Relaxed structures: Cu(111) on LiYF4(101) (scheelite structure)

The metal film is strained to fit the substrate, and the learned potential PET-MAD placed it. DFT then relaxed the substrate's upper half and the film's two nearest planes, with the rest of the film rigid.

The interface (68 Cu, 48 F, 12 Li and 12 Y atoms), relaxed in r2SCAN+rVV10:
140
Lattice="-4.4225 4.712 0 -10.5419 -9.4239 0 0 0 28.0911" pbc="T T F"
F -9.444 -6.007 5.5
F -7.404 -1.295 5.5
F -5.364 3.417 5.5
Li -14.402 -5.251 6.134
Li -7.94 -5.251 6.134
Li -5.9 -0.539 6.134
F -11.402 -4.391 6.428
F -4.94 -4.391 6.428
F -2.9 0.321 6.428
F -13.123 -6.447 6.702
F -11.084 -1.735 6.702
F -4.621 -1.735 6.702
F -9.607 -8.333 6.956
Y -10.877 -6.42 7.017
F -7.567 -3.621 6.956
Y -8.837 -1.708 7.017
Y -2.375 -1.708 7.017
F -5.528 1.091 6.956
F -8.958 -6.013 8.118
Y -12.082 -3.192 8.127
Y -5.619 -3.192 8.127
F -6.918 -1.301 8.118
Y -3.58 1.52 8.127
F -4.878 3.411 8.118
F -11.851 -7.932 8.408
F -9.811 -3.22 8.408
F -7.771 1.492 8.408
F -11.546 -5.257 8.845
F -9.506 -0.545 8.845
F -3.044 -0.545 8.845
Li -8.845 -4.564 9.305
Li -6.805 0.148 9.305
Li -0.343 0.148 9.305
F -13.686 -3.703 9.685
F -7.224 -3.703 9.685
F -5.184 1.009 9.685
F -11.661 -2.147 10.1
F -5.189 -2.141 10.097
F -3.147 2.567 10.101
Li -12.037 -6.059 10.461
Li -10.017 -1.331 10.459
Li -3.535 -1.341 10.459
F -9.372 -5.327 10.934
F -7.312 -0.615 10.938
F -0.837 -0.631 10.952
F -11.122 -7.393 11.398
F -9.069 -2.649 11.383
F -7.021 2.056 11.402
Y -8.839 -7.405 11.649
F -11.92 -4.561 11.614
F -5.435 -4.542 11.583
Y -6.779 -2.692 11.643
F -3.38 0.163 11.579
Y -4.725 2.002 11.652
Y -10.037 -4.152 12.752
F -11.338 -2.278 12.828
Y -7.99 0.538 12.757
Y -1.529 0.499 12.784
F -4.874 -2.314 12.855
F -2.817 2.371 12.889
F -14.238 -4.178 13.027
F -7.787 -4.168 13.008
F -5.735 0.521 13.01
F -9.537 -6.185 13.364
F -7.457 -1.487 13.375
F -5.383 3.193 13.39
Li -13.141 -5.447 13.763
Li -6.746 -5.441 13.794
Li -4.746 -0.774 13.834
F -3.089 -0.111 14.22
F -9.556 0.016 14.212
F -11.588 -4.579 14.253
Cu -11.589 -3.856 16.331
Cu -3.06 -0.782 16.328
Cu -9.532 0.033 16.335
Cu -9.362 -7.457 16.397
Cu -11.544 -6.363 16.412
Cu -9.388 -4.965 16.423
Cu -7.313 -3.581 16.414
Cu -9.475 -2.475 16.408
Cu -5.172 -2.171 16.428
Cu -7.336 -1.082 16.39
Cu -5.266 0.32 16.445
Cu -0.919 0.606 16.424
Cu -7.41 1.436 16.415
Cu -3.107 1.727 16.406
Cu -5.293 2.808 16.38
Cu -7.241 -6.081 16.463
Cu -13.744 -5.235 16.477
Cu -10.184 -3.699 18.447
Cu -5.869 -3.429 18.446
Cu -3.745 -2.019 18.446
Cu -1.643 -0.647 18.437
Cu -8.123 0.184 18.439
Cu -3.809 0.46 18.446
Cu -10.054 -8.683 18.484
Cu -12.241 -7.576 18.47
Cu -10.112 -6.192 18.458
Cu -12.284 -5.079 18.454
Cu -7.992 -4.807 18.485
Cu -12.358 -2.608 18.456
Cu -8.049 -2.309 18.457
Cu -10.219 -1.193 18.451
Cu -5.941 -0.929 18.478
Cu -5.993 1.575 18.47
Cu -3.888 2.947 18.478
Cu -10.818 -7.417 20.518
Cu -12.999 -6.308 20.518
Cu -8.698 -6.031 20.518
Cu -10.879 -4.922 20.518
Cu -6.577 -4.645 20.518
Cu -13.06 -3.813 20.518
Cu -8.758 -3.536 20.518
Cu -4.457 -3.259 20.518
Cu -10.939 -2.428 20.518
Cu -6.638 -2.15 20.518
Cu -2.336 -1.873 20.518
Cu -8.819 -1.042 20.518
Cu -4.517 -0.764 20.518
Cu -6.698 0.344 20.518
Cu -2.397 0.621 20.518
Cu -4.578 1.73 20.518
Cu -4.638 4.225 20.518
Cu -9.384 -7.324 22.574
Cu -11.565 -6.215 22.574
Cu -7.264 -5.938 22.574
Cu -13.746 -5.107 22.574
Cu -9.445 -4.83 22.574
Cu -5.143 -4.552 22.574
Cu -11.626 -3.721 22.574
Cu -7.324 -3.444 22.574
Cu -9.505 -2.335 22.574
Cu -5.204 -2.058 22.574
Cu -7.385 -0.949 22.574
Cu -3.083 -0.672 22.574
Cu -5.264 0.437 22.574
Cu -0.963 0.714 22.574
Cu -7.445 1.545 22.574
Cu -3.144 1.823 22.574
Cu -5.325 2.931 22.574

The substrate's slab alone (48 F, 12 Li and 12 Y atoms), relaxed in r2SCAN+rVV10:
72
Lattice="-4.4225 4.712 0 -10.5419 -9.4239 0 0 0 28.0911" pbc="T T F"
F -9.444 -6.007 5.5
F -7.404 -1.295 5.5
F -5.364 3.417 5.5
Li -14.402 -5.251 6.134
Li -7.94 -5.251 6.134
Li -5.9 -0.539 6.134
F -11.402 -4.391 6.428
F -4.94 -4.391 6.428
F -2.9 0.321 6.428
F -13.123 -6.447 6.702
F -11.084 -1.735 6.702
F -4.621 -1.735 6.702
F -9.607 -8.333 6.956
Y -10.877 -6.42 7.017
F -7.567 -3.621 6.956
Y -8.837 -1.708 7.017
Y -2.375 -1.708 7.017
F -5.528 1.091 6.956
F -8.958 -6.013 8.118
Y -12.082 -3.192 8.127
Y -5.619 -3.192 8.127
F -6.918 -1.301 8.118
Y -3.58 1.52 8.127
F -4.878 3.411 8.118
F -11.851 -7.932 8.408
F -9.811 -3.22 8.408
F -7.771 1.492 8.408
F -11.546 -5.257 8.845
F -9.506 -0.545 8.845
F -3.044 -0.545 8.845
Li -8.845 -4.564 9.305
Li -6.805 0.148 9.305
Li -0.343 0.148 9.305
F -13.686 -3.703 9.685
F -7.224 -3.703 9.685
F -5.184 1.009 9.685
F -11.654 -2.162 10.101
F -5.189 -2.159 10.101
F -3.151 2.556 10.1
Li -12.047 -6.063 10.457
Li -10.011 -1.349 10.456
Li -3.542 -1.349 10.456
F -9.37 -5.332 10.922
F -7.325 -0.623 10.923
F -0.86 -0.623 10.925
F -11.105 -7.383 11.373
F -9.06 -2.665 11.372
F -7.024 2.043 11.375
F -11.962 -4.586 11.645
F -5.49 -4.576 11.626
F -3.444 0.14 11.619
Y -8.832 -7.4 11.655
Y -6.784 -2.689 11.654
Y -4.745 2.022 11.655
Y -10.044 -4.177 12.751
F -11.307 -2.26 12.82
F -4.841 -2.271 12.84
Y -8.007 0.523 12.751
Y -1.546 0.522 12.755
F -2.799 2.445 12.837
F -14.257 -4.145 13.081
F -7.793 -4.145 13.077
F -5.755 0.561 13.075
F -9.513 -6.2 13.351
F -7.46 -1.494 13.355
F -5.427 3.215 13.353
Li -6.539 -5.358 13.678
Li -12.969 -5.342 13.652
Li -4.509 -0.649 13.699
F -11.468 -4.571 14.271
F -9.441 0.09 14.259
F -2.983 0.1 14.262

The substrate's slab alone (48 F, 12 Li and 12 Y atoms), relaxed in r2SCAN+rVV10:
72
Lattice="-4.4225 4.712 0 -10.5419 -9.4239 0 0 0 28.0911" pbc="T T F"
F -9.444 -6.007 5.5
F -7.404 -1.295 5.5
F -5.364 3.417 5.5
Li -14.402 -5.251 6.134
Li -7.94 -5.251 6.134
Li -5.9 -0.539 6.134
F -11.402 -4.391 6.428
F -4.94 -4.391 6.428
F -2.9 0.321 6.428
F -13.123 -6.447 6.702
F -11.084 -1.735 6.702
F -4.621 -1.735 6.702
F -9.607 -8.333 6.956
Y -10.877 -6.42 7.017
F -7.567 -3.621 6.956
Y -8.837 -1.708 7.017
Y -2.375 -1.708 7.017
F -5.528 1.091 6.956
F -8.958 -6.013 8.118
Y -12.082 -3.192 8.127
Y -5.619 -3.192 8.127
F -6.918 -1.301 8.118
Y -3.58 1.52 8.127
F -4.878 3.411 8.118
F -11.851 -7.932 8.408
F -9.811 -3.22 8.408
F -7.771 1.492 8.408
F -11.546 -5.257 8.845
F -9.506 -0.545 8.845
F -3.044 -0.545 8.845
Li -8.845 -4.564 9.305
Li -6.805 0.148 9.305
Li -0.343 0.148 9.305
F -13.686 -3.703 9.685
F -7.224 -3.703 9.685
F -5.184 1.009 9.685
F -11.662 -2.143 10.095
F -5.2 -2.143 10.095
F -3.16 2.569 10.095
Li -12.063 -6.035 10.461
Li -10.023 -1.323 10.461
Li -3.561 -1.323 10.461
F -9.377 -5.307 10.921
F -7.337 -0.595 10.921
F -0.875 -0.595 10.921
F -11.112 -7.353 11.363
F -9.072 -2.641 11.363
F -7.032 2.071 11.363
Y -8.839 -7.372 11.648
F -11.969 -4.558 11.645
F -5.506 -4.558 11.645
Y -6.799 -2.66 11.648
F -3.466 0.154 11.645
Y -4.76 2.052 11.648
Y -10.051 -4.15 12.751
F -11.315 -2.234 12.818
F -4.853 -2.234 12.818
Y -8.011 0.562 12.751
Y -1.549 0.562 12.751
F -2.813 2.478 12.818
F -14.265 -4.118 13.068
F -7.803 -4.118 13.068
F -5.763 0.594 13.068
F -9.525 -6.174 13.344
F -7.485 -1.462 13.344
F -5.445 3.25 13.344
Li -12.988 -5.314 13.632
Li -6.526 -5.314 13.632
Li -4.486 -0.603 13.632
F -11.487 -4.559 14.266
F -9.447 0.153 14.266
F -2.985 0.153 14.266

The strained film alone (68 Cu atoms), relaxed in r2SCAN+rVV10:
68
Lattice="-4.4225 4.712 0 -10.5419 -9.4239 0 0 0 28.0911" pbc="T T F"
Cu -10.093 -7.392 16.393
Cu -12.274 -6.283 16.393
Cu -7.973 -6.006 16.393
Cu -14.455 -5.174 16.393
Cu -10.154 -4.897 16.393
Cu -5.852 -4.62 16.393
Cu -12.335 -3.788 16.393
Cu -8.033 -3.511 16.393
Cu -3.732 -3.234 16.393
Cu -10.214 -2.403 16.393
Cu -5.913 -2.125 16.393
Cu -8.094 -1.017 16.393
Cu -3.792 -0.739 16.393
Cu -5.973 0.369 16.393
Cu -1.672 0.646 16.393
Cu -3.853 1.755 16.393
Cu -6.034 2.864 16.393
Cu -10.781 -8.647 18.453
Cu -8.66 -7.261 18.453
Cu -10.841 -6.152 18.453
Cu -13.022 -5.044 18.453
Cu -8.721 -4.766 18.453
Cu -10.902 -3.658 18.453
Cu -6.6 -3.381 18.453
Cu -8.781 -2.272 18.453
Cu -4.48 -1.995 18.453
Cu -10.962 -1.163 18.453
Cu -6.661 -0.886 18.453
Cu -2.359 -0.609 18.453
Cu -8.842 0.223 18.453
Cu -4.54 0.5 18.453
Cu -6.721 1.609 18.453
Cu -2.42 1.886 18.453
Cu -4.601 2.994 18.453
Cu -11.525 -7.41 20.521
Cu -9.404 -6.025 20.521
Cu -11.585 -4.916 20.521
Cu -7.284 -4.639 20.521
Cu -13.766 -3.807 20.521
Cu -9.465 -3.53 20.521
Cu -5.163 -3.253 20.521
Cu -11.646 -2.421 20.521
Cu -7.344 -2.144 20.521
Cu -3.043 -1.867 20.521
Cu -9.525 -1.035 20.521
Cu -5.224 -0.758 20.521
Cu -0.923 -0.481 20.521
Cu -7.405 0.35 20.521
Cu -3.104 0.628 20.521
Cu -5.285 1.736 20.521
Cu -3.164 3.122 20.521
Cu -10.091 -7.318 22.577
Cu -12.272 -6.209 22.577
Cu -7.971 -5.932 22.577
Cu -14.453 -5.101 22.577
Cu -10.152 -4.823 22.577
Cu -5.85 -4.546 22.577
Cu -12.333 -3.715 22.577
Cu -8.031 -3.438 22.577
Cu -3.73 -3.16 22.577
Cu -10.212 -2.329 22.577
Cu -5.911 -2.052 22.577
Cu -8.092 -0.943 22.577
Cu -3.79 -0.666 22.577
Cu -5.971 0.443 22.577
Cu -1.67 0.72 22.577
Cu -3.851 1.829 22.577
Cu -6.032 2.937 22.577
